Relaxed structures from a DFT study of AuAl2 (Fm-3m); fluorite-type structure, in tension along [110]

They can include metastable forms, forms that only their symmetry keeps from distorting, and reference structures, such as a clean host or a free molecule. Many lattices were held, and may come from another functional.

The crystal (AuAl2), relaxed in r2SCAN with its tensile strain held at 1% and its other strains free:
{"group": "Immm", "cell": {"a": 4.244, "b": 4.289, "c": 5.97}, "sites": [["Al", "4j", 0, 0.5, 0.2484], ["Au", "2a", 0, 0, 0]]}

The crystal (AuAl2), relaxed in r2SCAN with its tensile strain held at 2.5% and its other strains free:
{"group": "Immm", "cell": {"a": 4.238, "b": 4.353, "c": 5.929}, "sites": [["Al", "4j", 0, 0.5, 0.2464], ["Au", "2a", 0, 0, 0]]}

The crystal (AuAl2), relaxed in r2SCAN with its tensile strain held at 5% and its other strains free:
{"group": "Immm", "cell": {"a": 4.229, "b": 4.459, "c": 5.869}, "sites": [["Al", "4j", 0, 0.5, 0.244], ["Au", "2a", 0, 0, 0]]}

The crystal (AuAl2), relaxed in r2SCAN with its tensile strain held at 7.5% and its other strains free:
{"group": "Immm", "cell": {"a": 4.226, "b": 4.565, "c": 5.819}, "sites": [["Al", "4j", 0, 0.5, 0.2427], ["Au", "2a", 0, 0, 0]]}

The crystal (AuAl2), relaxed in r2SCAN with its tensile strain held at 10% and its other strains free:
{"group": "Immm", "cell": {"a": 4.225, "b": 4.671, "c": 5.774}, "sites": [["Al", "4j", 0, 0.5, 0.2421], ["Au", "2a", 0, 0, 0]]}

The crystal (AuAl2), relaxed in r2SCAN with its tensile strain held at 12.5% and its other strains free:
{"group": "Immm", "cell": {"a": 4.222, "b": 4.777, "c": 5.733}, "sites": [["Al", "4j", 0, 0.5, 0.2413], ["Au", "2a", 0, 0, 0]]}

The crystal (AuAl2), relaxed in r2SCAN with its tensile strain held at 15% and its other strains free:
{"group": "Immm", "cell": {"a": 4.217, "b": 4.884, "c": 5.691}, "sites": [["Al", "4j", 0, 0.5, 0.2405], ["Au", "2a", 0, 0, 0]]}

The crystal (AuAl2), relaxed in r2SCAN with its tensile strain held at 20% and its other strains free:
{"group": "Immm", "cell": {"a": 4.19, "b": 5.096, "c": 5.635}, "sites": [["Al", "4j", 0, 0.5, 0.238], ["Au", "2a", 0, 0, 0]]}

The crystal (AuAl2), relaxed in r2SCAN with its tensile strain held at 22.5% and its other strains free:
{"group": "Immm", "cell": {"a": 4.174, "b": 5.202, "c": 5.618}, "sites": [["Al", "4j", 0, 0.5, 0.2376], ["Au", "2a", 0, 0, 0]]}

The crystal (AuAl2), relaxed in r2SCAN with its tensile strain held at 25% and its other strains free:
{"group": "Immm", "cell": {"a": 4.15, "b": 5.308, "c": 5.616}, "sites": [["Al", "4j", 0, 0.5, 0.2359], ["Au", "2a", 0, 0, 0]]}

The crystal (AuAl2), relaxed in r2SCAN with its tensile strain held at 17.5% and its other strains free:
{"group": "Immm", "cell": {"a": 4.205, "b": 4.99, "c": 5.659}, "sites": [["Al", "4j", 0, 0.5, 0.2392], ["Au", "2a", 0, 0, 0]]}

The crystal (AuAl2), relaxed in PBEsol with its tensile strain held at 1% and its other strains free:
{"group": "Immm", "cell": {"a": 4.241, "b": 4.287, "c": 5.969}, "sites": [["Al", "4j", 0, 0.5, 0.2484], ["Au", "2a", 0, 0, 0]]}

The crystal (AuAl2), relaxed in PBEsol with its tensile strain held at 2.5% and its other strains free:
{"group": "Immm", "cell": {"a": 4.235, "b": 4.351, "c": 5.929}, "sites": [["Al", "4j", 0, 0.5, 0.2463], ["Au", "2a", 0, 0, 0]]}

The crystal (AuAl2), relaxed in PBEsol with its tensile strain held at 5% and its other strains free:
{"group": "Immm", "cell": {"a": 4.225, "b": 4.457, "c": 5.866}, "sites": [["Al", "4j", 0, 0.5, 0.2437], ["Au", "2a", 0, 0, 0]]}

The crystal (AuAl2), relaxed in PBEsol with its tensile strain held at 7.5% and its other strains free:
{"group": "Immm", "cell": {"a": 4.222, "b": 4.563, "c": 5.813}, "sites": [["Al", "4j", 0, 0.5, 0.2424], ["Au", "2a", 0, 0, 0]]}

The crystal (AuAl2), relaxed in PBEsol with its tensile strain held at 10% and its other strains free:
{"group": "Immm", "cell": {"a": 4.218, "b": 4.67, "c": 5.769}, "sites": [["Al", "4j", 0, 0.5, 0.2414], ["Au", "2a", 0, 0, 0]]}

The crystal (AuAl2), relaxed in PBEsol with its tensile strain held at 12.5% and its other strains free:
{"group": "Immm", "cell": {"a": 4.213, "b": 4.776, "c": 5.725}, "sites": [["Al", "4j", 0, 0.5, 0.2404], ["Au", "2a", 0, 0, 0]]}

The crystal (AuAl2), relaxed in PBEsol with its tensile strain held at 15% and its other strains free:
{"group": "Immm", "cell": {"a": 4.205, "b": 4.882, "c": 5.682}, "sites": [["Al", "4j", 0, 0.5, 0.2393], ["Au", "2a", 0, 0, 0]]}

The crystal (AuAl2), relaxed in PBEsol with its tensile strain held at 17.5% and its other strains free:
{"group": "Immm", "cell": {"a": 4.188, "b": 4.988, "c": 5.657}, "sites": [["Al", "4j", 0, 0.5, 0.238], ["Au", "2a", 0, 0, 0]]}

The crystal (AuAl2), relaxed in PBEsol with its tensile strain held at 20% and its other strains free:
{"group": "Immm", "cell": {"a": 4.164, "b": 5.094, "c": 5.651}, "sites": [["Al", "4j", 0, 0.5, 0.2364], ["Au", "2a", 0, 0, 0]]}

The crystal (AuAl2), relaxed in PBEsol with its tensile strain held at 25% and its other strains free:
{"group": "Immm", "cell": {"a": 4.117, "b": 5.306, "c": 5.642}, "sites": [["Al", "4j", 0, 0.5, 0.2339], ["Au", "2a", 0, 0, 0]]}

The crystal (AuAl2), relaxed in PBEsol with its tensile strain held at 22.5% and its other strains free:
{"group": "Immm", "cell": {"a": 4.144, "b": 5.2, "c": 5.64}, "sites": [["Al", "4j", 0, 0.5, 0.2355], ["Au", "2a", 0, 0, 0]]}

The crystal (AuAl2), relaxed in RPBE with its tensile strain held at 1% and its other strains free:
{"group": "Immm", "cell": {"a": 4.31, "b": 4.354, "c": 6.06}, "sites": [["Al", "4j", 0, 0.5, 0.2485], ["Au", "2a", 0, 0, 0]]}

The crystal (AuAl2), relaxed in RPBE with its tensile strain held at 2.5% and its other strains free:
{"group": "Immm", "cell": {"a": 4.307, "b": 4.419, "c": 6.014}, "sites": [["Al", "4j", 0, 0.5, 0.2465], ["Au", "2a", 0, 0, 0]]}

The crystal (AuAl2), relaxed in RPBE with its tensile strain held at 5% and its other strains free:
{"group": "Immm", "cell": {"a": 4.3, "b": 4.527, "c": 5.953}, "sites": [["Al", "4j", 0, 0.5, 0.2441], ["Au", "2a", 0, 0, 0]]}

The crystal (AuAl2), relaxed in RPBE with its tensile strain held at 7.5% and its other strains free:
{"group": "Immm", "cell": {"a": 4.302, "b": 4.635, "c": 5.891}, "sites": [["Al", "4j", 0, 0.5, 0.2429], ["Au", "2a", 0, 0, 0]]}

The crystal (AuAl2), relaxed in RPBE with its tensile strain held at 10% and its other strains free:
{"group": "Immm", "cell": {"a": 4.301, "b": 4.742, "c": 5.838}, "sites": [["Al", "4j", 0, 0.5, 0.242], ["Au", "2a", 0, 0, 0]]}

The crystal (AuAl2), relaxed in RPBE with its tensile strain held at 12.5% and its other strains free:
{"group": "Immm", "cell": {"a": 4.296, "b": 4.85, "c": 5.793}, "sites": [["Al", "4j", 0, 0.5, 0.2408], ["Au", "2a", 0, 0, 0]]}

The crystal (AuAl2), relaxed in RPBE with its tensile strain held at 15% and its other strains free:
{"group": "Immm", "cell": {"a": 4.288, "b": 4.958, "c": 5.752}, "sites": [["Al", "4j", 0, 0.5, 0.2396], ["Au", "2a", 0, 0, 0]]}

The crystal (AuAl2), relaxed in RPBE with its tensile strain held at 17.5% and its other strains free:
{"group": "Immm", "cell": {"a": 4.276, "b": 5.066, "c": 5.726}, "sites": [["Al", "4j", 0, 0.5, 0.2385], ["Au", "2a", 0, 0, 0]]}

The crystal (AuAl2), relaxed in RPBE with its tensile strain held at 22.5% and its other strains free:
{"group": "Immm", "cell": {"a": 4.246, "b": 5.281, "c": 5.686}, "sites": [["Al", "4j", 0, 0.5, 0.2367], ["Au", "2a", 0, 0, 0]]}

The crystal (AuAl2), relaxed in RPBE with its tensile strain held at 25% and its other strains free:
{"group": "Immm", "cell": {"a": 4.227, "b": 5.389, "c": 5.679}, "sites": [["Al", "4j", 0, 0.5, 0.2353], ["Au", "2a", 0, 0, 0]]}

The crystal (AuAl2), relaxed in RPBE with its tensile strain held at 20% and its other strains free:
{"group": "Immm", "cell": {"a": 4.261, "b": 5.173, "c": 5.702}, "sites": [["Al", "4j", 0, 0.5, 0.2374], ["Au", "2a", 0, 0, 0]]}
